Relaxed structures from a DFT study of the etch step (*N)SiF3 + HF(g) + NH3(g) → *NH + NH3(g) + SiF4(g) (HF breaking the last Si-N back bond, with NH3 as the proton's relay; once the site has reacted with 2 HF) on amorphous Si3N4 with 4.3 F and 4.3 NH per nm²

They can include metastable forms, forms that only their symmetry keeps from distorting, and reference structures, such as a clean host or a free molecule. Many lattices were held, and may come from another functional. Learned potentials proposed many of the starting structures, and made any amorphous part.

A slab (8 F, 24 H, 42 N and 31 Si atoms), relaxed in r2SCAN+rVV10 with the first 39 atoms held:
105
Lattice="10.7284 0 0 0.5929 10.8538 0 0 0 25" pbc="T T F"
H 2.188 4.547 6
H 5.754 2.33 6.18
H 10.494 4.261 6.169
H 3.997 7.335 6.398
H 6.981 8.052 6.418
H 3.483 2.948 6.589
H 6.258 10.457 6.727
H 5.228 4.859 6.786
Si 1.007 4.577 6.898
H 1.956 8.568 7.009
H 10.335 1.802 7.179
N 3.734 6.919 7.282
Si 5.192 1.868 7.478
N 3.711 2.662 7.536
N 8.811 6.255 7.483
H 2.967 10.382 7.474
N 5.474 0.144 7.553
H 8.732 0.884 7.606
H 11.187 8.916 7.608
N 0.959 6.191 7.706
Si 7.428 7.49 7.714
N 8.138 0.096 7.828
Si 4.791 5.75 7.882
Si 2.231 7.385 7.867
N 10.335 8.554 8.019
N 1.193 3.546 8.275
Si 10.277 6.88 8.401
N 3.258 10.443 8.433
Si 10.619 2.415 8.501
N 6.178 6.616 8.522
Si 6.697 0.455 8.707
N 6.376 2.136 8.839
Si 2.889 3.427 8.774
Si 9.291 9.658 8.783
Si 8.696 4.95 8.914
N 7.897 8.588 8.904
N 9.094 3.269 8.985
N 3.942 4.813 9.137
N 2.371 7.853 9.543
Si 2.263 0.789 9.647
N 0.539 1.161 9.607
Si 3.488 9.26 9.638
Si 7.467 3.047 9.804
N 9.794 5.97 9.787
N 7.269 4.744 9.861
N 3.095 2.252 9.994
N 4.988 8.628 9.992
Si 6.653 8.911 10.044
Si 6.438 6.196 10.2
N 7.111 10.533 10.341
N 9.661 10.451 10.32
Si 3.925 5.091 10.827
Si 10.495 0.296 10.922
N 3.413 10.548 10.864
N 7.114 7.551 11.037
Si 1.963 7.076 11.099
N 5.031 6.276 11.232
N 2.292 5.358 11.273
N 7.685 2.536 11.427
Si 10.025 5.804 11.449
Si 8.424 10.335 11.526
Si 3.639 2.442 11.636
N 4.625 3.794 11.645
Si 4.713 7.924 11.596
N 11.1 7.122 11.716
N 10.476 4.152 11.81
N 0.976 9.798 11.764
N 3.054 7.973 12.137
N 4.748 1.258 12.207
N 10.205 1.426 12.197
Si 9.306 2.877 12.204
Si 4.496 10.63 12.247
Si 1.407 4.274 12.339
N 8.953 8.881 12.432
Si 6.434 1.778 12.492
N 8.731 6.044 12.542
Si 7.921 7.518 12.509
Si 10.65 8.608 12.488
N 5.452 9.21 12.49
N 2.225 2.79 12.56
H 4.974 4.078 12.554
H 1.551 2.041 12.718
N 7.372 0.421 12.885
Si 2.194 9.324 12.897
H 10.119 0.955 13.095
H 8.72 5.459 13.368
H 5.631 9.126 13.496
N 3.28 10.498 13.519
F 6.263 2.793 13.711
F 8.912 3.165 13.725
H 7.87 10.753 13.748
F 1.354 5.024 13.76
F 7.017 7.483 13.828
N 0.918 8.736 13.922
H 3.766 7.15 14.523
H 1.01 7.991 14.601
Si 2.533 0.295 15.061
F 1.213 1.163 15.155
F 5.573 9.453 15.295
F 3.729 1.242 15.424
N 4.312 7.295 15.372
H 5.063 8.572 15.37
H 4.951 6.51 15.457
H 3.669 7.263 16.157
F 2.955 10.046 16.176

A slab (8 F, 24 H, 42 N and 31 Si atoms), relaxed in r2SCAN+rVV10 with the first 39 atoms held:
105
Lattice="10.7284 0 0 0.5929 10.8538 0 0 0 25" pbc="T T F"
H 2.188 4.547 6
H 5.754 2.33 6.18
H 10.494 4.261 6.169
H 3.997 7.335 6.398
H 6.981 8.052 6.418
H 3.483 2.948 6.589
H 6.258 10.457 6.727
H 5.228 4.859 6.786
Si 1.007 4.577 6.898
H 1.956 8.568 7.009
H 10.335 1.802 7.179
N 3.734 6.919 7.282
Si 5.192 1.868 7.478
N 3.711 2.662 7.536
N 8.811 6.255 7.483
H 2.967 10.382 7.474
N 5.474 0.144 7.553
H 8.732 0.884 7.606
H 11.187 8.916 7.608
N 0.959 6.191 7.706
Si 7.428 7.49 7.714
N 8.138 0.096 7.828
Si 4.791 5.75 7.882
Si 2.231 7.385 7.867
N 10.335 8.554 8.019
N 1.193 3.546 8.275
Si 10.277 6.88 8.401
N 3.258 10.443 8.433
Si 10.619 2.415 8.501
N 6.178 6.616 8.522
Si 6.697 0.455 8.707
N 6.376 2.136 8.839
Si 2.889 3.427 8.774
Si 9.291 9.658 8.783
Si 8.696 4.95 8.914
N 7.897 8.588 8.904
N 9.094 3.269 8.985
N 3.942 4.813 9.137
N 2.371 7.853 9.543
N 0.533 1.153 9.604
Si 3.489 9.26 9.642
Si 2.252 0.79 9.651
Si 7.465 3.049 9.803
N 9.793 5.972 9.787
N 7.272 4.747 9.863
N 3.069 2.267 10.009
N 4.993 8.632 10.01
Si 6.659 8.911 10.049
Si 6.443 6.2 10.203
N 9.679 10.428 10.323
N 7.121 10.533 10.349
Si 3.944 5.082 10.824
Si 10.509 0.28 10.938
N 3.416 10.552 10.858
N 7.126 7.553 11.041
Si 1.968 7.074 11.101
N 5.039 6.273 11.247
N 2.309 5.344 11.286
N 7.685 2.531 11.424
Si 10.024 5.804 11.448
Si 8.446 10.328 11.531
Si 3.671 2.443 11.622
N 4.708 3.767 11.562
Si 4.699 7.921 11.608
N 11.105 7.112 11.723
N 10.476 4.147 11.792
N 0.995 9.796 11.805
N 3.048 7.972 12.129
N 4.75 1.249 12.223
N 10.173 1.411 12.186
Si 9.306 2.866 12.196
Si 4.484 10.622 12.238
Si 1.401 4.243 12.313
N 8.966 8.877 12.447
Si 6.444 1.762 12.485
H 5.075 4.041 12.468
N 8.728 6.037 12.543
Si 7.927 7.52 12.516
Si 10.665 8.6 12.51
N 5.439 9.198 12.524
N 2.284 2.808 12.568
N 7.379 0.414 12.889
Si 2.206 9.301 12.96
H 10.242 0.991 13.106
H 8.74 5.465 13.379
H 2.197 2.419 13.501
H 5.461 9.023 13.532
N 3.286 10.513 13.53
F 6.259 2.779 13.71
F 8.922 3.175 13.718
H 7.875 10.74 13.746
F 1.344 4.933 13.776
F 7.023 7.488 13.84
N 0.916 8.711 13.951
H 3.445 5.422 14.201
H 5.095 5.576 14.182
N 4.253 5.753 14.722
H 1.024 7.989 14.65
H 4.145 7.164 14.932
F 4.079 8.196 15.013
Si 3.017 0.093 15.117
F 2.768 1.659 15.286
F 5.139 10.774 15.468
H 4.314 5.205 15.574
F 2.699 10.28 16.201

A slab (4 F, 21 H, 41 N and 30 Si atoms), relaxed in r2SCAN+rVV10 with the first 39 atoms held:
96
Lattice="10.7284 0 0 0.5929 10.8538 0 0 0 25" pbc="T T F"
H 2.188 4.547 6
H 5.754 2.33 6.18
H 10.494 4.261 6.169
H 3.997 7.335 6.398
H 6.981 8.052 6.418
H 3.483 2.948 6.589
H 6.258 10.457 6.727
H 5.228 4.859 6.786
Si 1.007 4.577 6.898
H 1.956 8.568 7.009
H 10.335 1.802 7.179
N 3.734 6.919 7.282
Si 5.192 1.868 7.478
N 3.711 2.662 7.536
N 8.811 6.255 7.483
H 2.967 10.382 7.474
N 5.474 0.144 7.553
H 8.732 0.884 7.606
H 11.187 8.916 7.608
N 0.959 6.191 7.706
Si 7.428 7.49 7.714
N 8.138 0.096 7.828
Si 4.791 5.75 7.882
Si 2.231 7.385 7.867
N 10.335 8.554 8.019
N 1.193 3.546 8.275
Si 10.277 6.88 8.401
N 3.258 10.443 8.433
Si 10.619 2.415 8.501
N 6.178 6.616 8.522
Si 6.697 0.455 8.707
N 6.376 2.136 8.839
Si 2.889 3.427 8.774
Si 9.291 9.658 8.783
Si 8.696 4.95 8.914
N 7.897 8.588 8.904
N 9.094 3.269 8.985
N 3.942 4.813 9.137
N 2.371 7.853 9.543
Si 2.264 0.792 9.649
N 0.541 1.163 9.607
Si 3.485 9.261 9.642
Si 7.465 3.05 9.802
N 9.791 5.971 9.786
N 7.269 4.746 9.859
N 3.094 2.257 10
N 4.989 8.637 10.007
Si 6.654 8.909 10.046
Si 6.438 6.198 10.201
N 9.671 10.449 10.314
N 7.116 10.531 10.343
Si 3.93 5.086 10.828
Si 10.502 0.296 10.924
N 3.409 10.55 10.865
N 7.118 7.551 11.041
Si 1.967 7.071 11.102
N 5.03 6.278 11.228
N 2.298 5.349 11.283
N 7.684 2.545 11.427
Si 10.024 5.802 11.448
Si 8.437 10.329 11.516
Si 3.654 2.447 11.638
N 4.658 3.79 11.627
Si 4.695 7.918 11.601
N 11.101 7.116 11.712
N 10.475 4.149 11.797
N 0.973 9.803 11.779
N 3.045 7.98 12.13
N 4.761 1.254 12.204
N 10.199 1.428 12.192
Si 9.308 2.879 12.196
Si 4.485 10.636 12.25
Si 1.404 4.266 12.342
N 8.963 8.882 12.428
Si 6.444 1.776 12.482
H 4.981 4.086 12.544
N 8.73 6.044 12.546
Si 7.929 7.523 12.51
Si 10.659 8.601 12.487
N 5.447 9.204 12.507
N 2.264 2.812 12.586
N 7.389 0.422 12.873
H 1.708 2.042 12.948
Si 2.189 9.33 12.92
H 10.08 0.939 13.075
H 8.727 5.465 13.377
H 5.589 9.044 13.5
N 3.253 10.547 13.481
F 6.269 2.752 13.735
F 8.92 3.163 13.723
H 7.93 10.761 13.74
F 1.3 5.002 13.766
F 7.046 7.537 13.85
N 0.916 8.709 13.931
H 1.039 7.914 14.547
H 3.455 10.626 14.469
